Relaxed surfaces of Ti4Ni2N (Fd-3m)

Miller indices refer to the conventional cell with roughly a = 11.3 Å. A slab's termination, or an adsorbate's site, needn't be the most stable one. Unless it was free, the lattice is the bulk crystal's, which may come from another functional.

A (511) slab (20 N, 40 Ni and 80 Ti atoms), relaxed in r2SCAN with the first 55 atoms held:
140
Lattice="7.9565 0 0 -3.9783 20.6717 0 0 0 25.8596" pbc="T T F"
Ti -0.534 6.377 10.97
Ti 4.512 6.377 10.97
Ni 1.989 10.403 11.092
Ti 1.989 2.68 11.386
N 5.967 2.68 11.386
N 0 13.015 11.386
N 3.978 13.015 11.386
Ni -1.989 15.628 11.681
Ti 0.534 19.654 11.802
Ti 3.444 19.654 11.802
Ti 1.989 12.838 12.013
Ni 0.605 4.477 12.339
Ni 3.374 4.477 12.339
Ti -0.534 11.233 12.344
Ti 4.512 11.233 12.344
Ti 5.967 8.599 12.384
Ni -1.989 18.292 12.435
Ti 1.989 6.508 12.469
N 5.967 6.508 12.469
Ni 1.989 15.395 12.504
Ti 0 16.844 12.469
Ti 3.978 16.844 12.469
Ti 4.512 1.783 12.595
Ti 7.422 1.783 12.595
Ti 5.967 4.416 12.554
Ni 0.605 8.538 12.599
Ni 3.374 8.538 12.599
Ti 1.989 0.177 12.925
Ti -0.534 14.033 13.136
Ti 4.512 14.033 13.136
Ni 1.989 18.059 13.257
N 0 0 13.552
N 3.978 0 13.552
N -1.989 10.336 13.552
Ti 1.989 10.336 13.552
Ni 1.989 2.612 13.846
Ti -0.534 6.639 13.968
Ti 4.512 6.639 13.968
Ti 1.989 20.494 14.179
Ni 0.605 12.134 14.505
Ni 3.374 12.134 14.505
Ti -1.989 16.255 14.549
Ti -3.444 18.889 14.509
Ti -0.534 18.889 14.509
Ti 0 3.828 14.635
Ti 3.978 3.828 14.635
Ni 1.989 5.277 14.6
N -1.989 14.164 14.635
Ti 1.989 14.164 14.635
Ni 5.967 2.379 14.669
Ti -1.989 12.073 14.72
Ti -0.534 9.439 14.76
Ti 4.512 9.439 14.76
Ni 0.605 16.194 14.765
Ni 3.374 16.194 14.765
Ni 5.967 0.318 7.635
Ti 0.397 4.404 7.613
Ti 3.582 4.404 7.613
Ti -1.989 11.912 8.041
Ti 0.011 1.596 8.092
Ti 3.968 1.596 8.092
Ni 5.967 3.083 8.103
Ti 1.989 13.82 8.135
Ti 0.573 16.321 8.063
Ti 3.405 16.321 8.063
Ni -0.693 9.709 8.238
Ni 4.671 9.709 8.238
Ti 1.989 9.968 8.229
Ti 0.442 7.259 8.324
Ti 3.536 7.259 8.324
N 1.989 11.872 8.269
Ni -0.667 14.008 8.416
Ni 4.646 14.008 8.416
Ni 1.989 0.271 8.477
Ti 5.967 5.571 8.663
Ni 1.989 2.85 8.773
Ti 0.529 19.447 8.867
Ti 3.449 19.447 8.867
N 0.011 5.406 9.234
N 3.967 5.406 9.234
N 1.989 15.628 9.253
Ti -1.989 15.817 9.278
Ni 5.967 7.944 9.391
Ti 0.463 11.966 9.628
Ti 3.515 11.966 9.628
Ti 1.989 5.245 9.848
Ni -0.526 17.501 10.127
Ni 4.504 17.501 10.127
Ti 5.967 0.975 10.183
Ti -0.534 3.581 10.183
Ti 4.513 3.581 10.183
Ni -1.989 10.708 10.215
Ni 1.989 7.752 10.326
Ti 0.002 9.191 10.329
Ti 3.977 9.191 10.329
Ti -1.989 19.474 10.292
N 1.989 19.522 10.293
Ni 0.59 0.906 10.391
Ni 3.388 0.906 10.391
Ti 0.533 14.781 10.449
Ti 3.445 14.781 10.449
Ti 1.989 17.419 10.376
Ti -1.989 13.215 10.729
Ti 1.989 7.772 15.1
Ti 0.494 1.037 15.334
Ti 3.485 1.037 15.334
Ni 5.967 5.053 15.462
N 0.001 7.624 15.722
N 3.977 7.624 15.722
N -1.989 18.016 15.743
Ti 1.989 17.919 15.76
Ti -0.496 14.287 16.116
Ti 4.474 14.287 16.116
Ni 1.989 10.188 16.188
Ti 5.967 7.43 16.33
Ni 1.989 12.843 16.5
Ni 0.649 19.731 16.507
Ni 3.329 19.731 16.507
N 1.989 1.072 16.659
Ni 4.724 3.235 16.729
Ni 7.21 3.235 16.729
Ti 0.545 5.788 16.745
Ti 3.433 5.788 16.745
Ni 5.967 10.005 16.821
Ti 0.014 11.469 16.829
Ti 3.964 11.469 16.829
Ti -1.989 19.812 16.822
Ti 5.967 1.153 16.905
Ti 1.989 3.141 16.881
Ti -0.521 17.128 16.895
Ti 4.499 17.128 16.895
Ti 0.369 8.661 17.323
Ti 3.609 8.661 17.323
Ni -1.989 12.704 17.341
Ti 1.989 15.228 17.369
N 1.989 4.915 17.609
Ti 5.967 4.932 17.841
N -0.055 15.444 17.797
N 4.033 15.444 17.797
Ti -1.989 15.132 18.293

A (210) slab (20 N, 40 Ni and 80 Ti atoms), relaxed in r2SCAN with the first 52 atoms held:
140
Lattice="11.2522 0 0 -5.6261 12.5804 0 0 0 27.2249" pbc="T T F"
Ti -1.407 10.111 11.406
Ni 2.386 1.832 11.506
Ti 0 1.258 11.698
N 5.626 1.258 11.698
Ti 4.22 5.999 11.651
Ti -2.813 7.548 11.698
N 2.813 7.548 11.698
Ti 1.407 9.097 11.744
Ni 8.867 0.684 11.889
Ti 7.033 4.986 11.989
Ni 6.054 7.739 12.271
Ti -3.464 11.951 12.327
Ti 0.651 11.951 12.327
Ni 0.428 3.583 12.382
Ti 1.407 6.337 12.664
Ni 3.241 10.638 12.765
Ti 7.033 2.225 12.909
Ti 2.813 3.774 12.956
N 8.439 3.774 12.956
Ti -1.407 5.323 13.002
N 0 10.064 12.956
Ti 5.626 10.064 12.956
Ni -3.241 9.491 13.147
Ti 4.22 1.211 13.247
Ni 5.199 3.965 13.529
Ti -0.651 8.177 13.585
Ti 3.464 8.177 13.585
Ni 5.199 12.389 13.64
Ti 9.846 2.563 13.923
Ni 8.012 6.864 14.023
N 2.813 0 14.214
Ti 8.439 0 14.214
N 0 6.29 14.214
Ti 5.626 6.29 14.214
Ti -1.407 11.031 14.167
Ti 1.407 1.549 14.26
Ni 3.241 5.717 14.405
Ti 1.407 10.018 14.505
Ni 6.054 0.191 14.787
Ti 0.651 4.403 14.843
Ti 7.788 4.403 14.843
Ni 6.054 8.615 14.898
Ti -4.22 11.369 15.181
Ni 3.241 3.09 15.281
Ti 1.407 7.257 15.425
N 0 2.516 15.472
Ti 5.626 2.516 15.472
Ti -2.813 8.806 15.472
N 2.813 8.806 15.472
Ti 4.22 10.356 15.518
Ni 8.012 1.943 15.663
Ti -1.407 6.244 15.763
Ni 6.203 6.255 7.496
Ti 6.901 8.674 7.763
Ti -2.779 6.212 7.882
Ni 3.425 0.455 7.988
Ti 1.389 5.073 7.992
N 2.908 6.213 8.026
Ti 0.1 12.553 7.963
Ti 4.135 7.76 8.072
N 5.456 12.433 8.21
Ni 2.298 11.725 8.366
Ti -1.434 3.778 8.474
Ti 4.895 10.676 8.529
Ni 5.095 2.282 8.739
Ni -0.548 6.421 8.701
Ti -2.171 10.706 8.704
Ti 4.256 5.02 8.903
Ti 0.047 8.828 9.039
Ti 9.8 0.932 9.104
Ti 2.734 2.609 9.145
N 8.437 2.551 9.132
Ni 2.466 9.411 9.053
Ti 7.001 4.016 9.17
N 5.584 8.772 9.202
Ni -2.372 8.197 9.253
Ti -4.26 12.533 9.342
Ni 0.396 2.754 9.751
Ti 2.141 6.933 9.845
Ti 6.285 6.872 9.837
Ni 0.338 11.102 9.841
Ti 7.044 1.294 10.083
Ni -2.434 5.633 10.23
Ti -4.283 9.795 10.404
Ti 4.2 0.33 10.453
N 5.634 5.004 10.453
Ti 0.009 5.05 10.491
N -2.841 11.323 10.457
Ti 2.784 11.321 10.513
Ni 2.368 4.404 10.67
Ti 4.221 8.761 10.755
Ni -0.436 7.44 11.026
Ti 4.976 3.133 11.065
Ti 9.079 3.157 11.096
Ni 5.161 11.501 11.093
Ti 3.441 0.631 16.1
Ti 10.617 0.632 16.112
Ni 5.155 4.845 16.099
Ni -0.431 8.926 16.147
Ti 4.213 7.586 16.433
Ni 2.393 11.95 16.529
Ti -1.411 3.469 16.702
Ti 2.805 5.041 16.703
N 8.425 5.056 16.695
Ti 0.032 11.322 16.68
N 5.63 11.338 16.722
Ti 6.969 6.586 16.759
Ti 1.382 2.513 17.019
Ni -2.409 10.713 16.957
Ni 0.403 5.256 17.324
Ti 2.149 9.416 17.343
Ti 6.276 9.462 17.345
Ni 6.104 1.067 17.458
Ti 7.026 3.852 17.665
Ni -2.375 8.186 17.941
Ti -4.206 12.275 17.948
N 2.813 1.251 17.959
N 5.571 7.545 17.989
Ti 8.477 1.208 18.056
Ti 4.155 2.864 18.051
Ti 0.027 7.519 18.132
Ni 2.452 6.828 18.187
Ti 4.276 11.319 18.291
Ti -2.219 5.647 18.485
Ni -0.532 9.947 18.456
Ni -0.328 1.538 18.552
Ti 4.963 5.616 18.668
Ti 4.321 0.095 18.788
Ni 2.33 4.307 18.931
N 5.567 3.786 19.121
Ti 4.12 8.572 19.113
Ni 8.876 3.26 19.214
Ti -0.015 3.888 19.222
N 2.913 10.141 19.157
Ti 1.394 11.333 19.189
Ti -2.731 10.181 19.325
Ti 6.911 7.677 19.408
Ti 2.069 1.805 19.672
Ni 6.221 10.051 19.669
Ti 6.374 2.223 19.765

A (331) slab (16 N, 32 Ni and 64 Ti atoms), relaxed in r2SCAN with the first 43 atoms held:
112
Lattice="7.9565 0 0 3.9783 17.3409 0 0 0 24.7747" pbc="T T F"
Ti 3.444 5.354 10.577
Ti 8.491 5.354 10.577
Ti 9.946 16.149 10.625
Ni 4.583 15.932 10.676
Ni 7.352 15.932 10.676
Ni 1.989 7.4 11.264
Ti 5.967 13.411 11.27
Ni 5.967 1.646 11.378
N 1.989 4.107 11.419
Ti 5.967 4.107 11.419
N 3.978 12.777 11.419
N 7.957 12.777 11.419
Ni 5.967 6.568 11.461
Ni 1.989 0.814 11.574
Ti 9.946 12.144 11.569
Ti 5.967 9.406 12.214
Ni 3.374 9.623 12.163
Ni 8.561 9.623 12.163
Ti 3.444 2.861 12.262
Ti 8.491 2.861 12.262
Ti 3.444 14.48 12.513
Ti 8.491 14.48 12.513
Ti 3.978 7.301 12.71
Ti 7.957 7.301 12.71
Ti 5.967 15.972 12.71
N 9.946 15.972 12.71
Ti 4.512 0.123 12.907
Ti 7.422 0.123 12.907
Ti 1.989 5.197 13.206
Ti 4.512 11.742 13.158
Ti 7.422 11.742 13.158
Ni 4.583 4.979 13.257
Ni 7.352 4.979 13.257
Ni 5.967 13.789 13.846
Ti 5.967 2.459 13.851
N 3.978 1.825 14.001
N 7.957 1.825 14.001
Ni 1.989 8.035 13.96
N 5.967 10.496 14.001
Ti 9.946 10.496 14.001
Ni 9.946 12.956 14.042
Ti 1.989 1.192 14.15
Ni 5.967 7.203 14.156
N 1.989 3.167 7.509
Ti 5.967 3.305 7.477
Ti 0.512 1.815 7.572
Ti 3.466 1.815 7.572
Ti 3.943 11.967 7.636
Ti 7.992 11.967 7.636
Ti 3.423 4.659 7.831
Ti 8.512 4.659 7.831
Ni 3.363 9.695 8.206
Ni 8.572 9.695 8.206
Ti 5.967 9.802 8.175
Ti 8.462 16.305 8.239
Ti 11.429 16.305 8.239
Ni 5.967 1.066 8.556
Ti 1.989 7.048 8.63
Ni 1.989 0.067 8.747
Ti 5.967 14.871 8.74
N 3.955 6.363 8.778
N 7.98 6.363 8.778
Ni 5.967 12.449 8.802
N 9.946 15.112 8.795
Ti 5.967 5.805 8.948
Ni 9.946 11.758 8.979
Ni 4.687 3.201 9.56
Ni 7.247 3.201 9.56
Ti 1.989 3 9.679
Ti 3.43 13.806 9.656
Ti 8.504 13.806 9.656
Ti 4.505 8.049 9.833
Ti 7.429 8.049 9.833
Ti 3.967 0.914 10.15
Ti 7.968 0.914 10.15
Ti 9.946 9.536 10.143
N 5.967 9.569 10.132
Ti 4.481 11.064 10.329
Ti 7.453 11.064 10.329
Ti 9.946 15.745 14.75
Ni 4.628 16.035 14.77
Ni 7.307 16.035 14.77
Ti 4.495 9.273 14.922
Ti 7.44 9.273 14.922
Ti 3.489 3.499 15.13
Ti 8.446 3.499 15.13
Ti 5.967 5.07 15.192
N 1.989 4.993 15.268
Ti 4.026 13.672 15.258
Ti 7.909 13.672 15.258
Ti 3.454 6.5 15.57
Ti 8.481 6.5 15.57
Ti 5.967 11.56 15.711
Ti 4.526 0.788 15.772
Ti 7.409 0.788 15.772
Ni 3.264 11.413 15.762
Ni 8.67 11.413 15.762
Ni 5.967 2.936 16.284
Ti 9.946 8.807 16.397
Ni 5.967 14.708 16.354
Ni 1.989 2.13 16.51
N 3.981 8.174 16.501
N 7.954 8.174 16.501
Ni 9.946 13.691 16.552
N 9.946 16.875 16.627
Ti 5.967 7.574 16.686
Ti 5.967 17.053 16.656
Ni 4.634 4.873 17.063
Ni 7.301 4.873 17.063
Ti 1.989 4.639 17.172
Ti 8.47 15.62 17.192
Ti 11.421 15.62 17.192

A (210) slab (20 N, 40 Ni and 80 Ti atoms), relaxed in r2SCAN with the first 53 atoms held:
140
Lattice="11.2522 0 0 -5.6261 12.5804 0 0 0 27.1803" pbc="T T F"
N 0 3.774 11.315
Ti 5.626 3.774 11.315
N -2.813 10.064 11.315
Ti 2.813 10.064 11.315
Ti -4.22 11.614 11.362
Ni 3.241 3.201 11.506
Ti 1.407 7.502 11.607
Ti 0.651 1.887 11.944
Ti 7.788 1.887 11.944
Ni 0.428 10.255 11.889
Ni 6.054 6.099 12
Ti 7.033 8.853 12.282
Ni 3.241 0.574 12.382
Ti 1.407 4.741 12.527
N 0 0 12.573
Ti 5.626 0 12.573
Ti -2.813 6.29 12.573
N 2.813 6.29 12.573
Ti 4.22 7.839 12.62
Ni 2.386 12.007 12.765
Ti -1.407 3.728 12.865
Ni -0.428 6.481 13.147
Ti -2.162 10.693 13.202
Ti 4.975 10.693 13.202
Ni 5.199 2.325 13.258
Ti 4.22 5.079 13.54
Ni 2.386 9.38 13.64
Ti 9.846 0.967 13.785
Ti 2.813 2.516 13.831
N 8.439 2.516 13.831
Ti 0 8.806 13.831
N 5.626 8.806 13.831
Ti 7.033 4.065 13.878
Ni -2.386 8.233 14.023
Ti -4.22 12.534 14.123
Ni 0.428 2.707 14.405
Ti 2.162 6.919 14.46
Ti 6.277 6.919 14.46
Ni 0.428 11.131 14.516
Ti 7.033 1.305 14.798
Ni -2.386 5.606 14.898
Ti -4.22 9.773 15.043
Ti 4.22 0.291 15.136
Ti 0 5.032 15.089
N 5.626 5.032 15.089
N -2.813 11.322 15.089
Ti 2.813 11.322 15.089
Ni 2.386 4.459 15.281
Ti 4.22 8.76 15.381
Ti 4.975 3.145 15.718
Ti 9.09 3.145 15.718
Ni 5.199 11.514 15.663
Ni -0.428 7.357 15.774
Ti 0.077 2.411 7.599
Ni 9.048 2.919 7.614
Ti 7.028 7.593 7.608
N -2.689 8.717 7.639
Ti 2.788 8.87 7.603
N 5.494 2.353 7.839
Ti -1.522 10.301 7.775
Ni 2.321 1.691 7.997
Ti 4.177 6.343 8.096
Ti 9.032 0.543 8.308
Ti 4.909 0.619 8.279
Ni -0.509 4.77 8.343
Ni 5.044 8.899 8.286
Ti -1.36 7.549 8.529
Ti 4.198 3.461 8.696
Ti 8.394 5.118 8.701
Ti 5.717 11.308 8.658
Ni -3.159 11.954 8.672
N 2.83 5.072 8.751
Ti 1.393 6.529 8.838
N -0.077 11.289 8.752
Ti 7.014 2.458 8.989
Ni 3.361 10.683 8.995
Ni 6.052 5.289 9.366
Ti 0.643 9.45 9.399
Ni 0.357 1.01 9.48
Ti -3.482 9.436 9.473
Ti 1.422 3.808 9.686
Ni 3.207 8.151 9.841
Ti 1.372 12.246 9.934
N 0.024 7.549 10.045
N 8.431 1.237 10.08
Ti 2.782 1.275 10.148
Ti 9.828 2.826 10.069
Ti 5.658 7.57 10.113
Ni 8.016 6.895 10.266
Ti -1.41 11.28 10.417
Ni 5.15 1.449 10.731
Ti -0.646 5.648 10.675
Ti 3.469 5.666 10.718
Ni 5.215 9.947 10.671
Ti 9.863 0.032 11.011
Ni 7.995 4.411 11.039
Ti -1.401 8.51 11.254
Ti -1.403 10.104 16.06
Ni 2.373 1.886 16.158
Ti 0.006 1.259 16.313
Ti 4.209 5.98 16.321
Ti -2.8 7.592 16.345
N 5.612 1.268 16.36
N 2.827 7.58 16.353
Ti 1.388 9.105 16.395
Ni 8.873 0.636 16.601
Ti 7.007 5.023 16.638
Ni 6.043 7.669 16.884
Ti -3.476 11.94 16.935
Ti 0.658 11.991 16.959
Ni 0.514 3.588 17.064
Ti 1.414 6.399 17.316
Ti 5.569 10.048 17.536
Ni 3.208 10.786 17.522
Ti 7.026 2.224 17.575
N 8.447 3.774 17.571
N -0.024 10.056 17.596
Ti 2.891 3.751 17.685
Ti -1.47 5.394 17.65
Ti 4.23 1.205 17.945
Ni -3.221 9.421 18
Ni 5.318 3.966 18.17
Ti 3.571 8.17 18.162
Ti -0.697 8.152 18.285
Ni 5.202 12.44 18.262
Ti 9.948 2.637 18.418
Ni 7.858 6.813 18.562
Ti 1.441 1.501 18.734
N -0.074 6.321 18.731
Ti -1.429 11.09 18.721
Ni 3.156 5.741 18.903
Ti 5.525 6.256 18.92
Ti 8.562 0.145 18.958
Ti 1.337 10.176 19.013
N -2.849 12.566 18.95
Ni 6.116 8.568 19.234
Ti 7.788 4.357 19.309
Ni 0.613 12.541 19.304
Ti 0.694 4.727 19.387
Ti -4.27 11.281 19.509
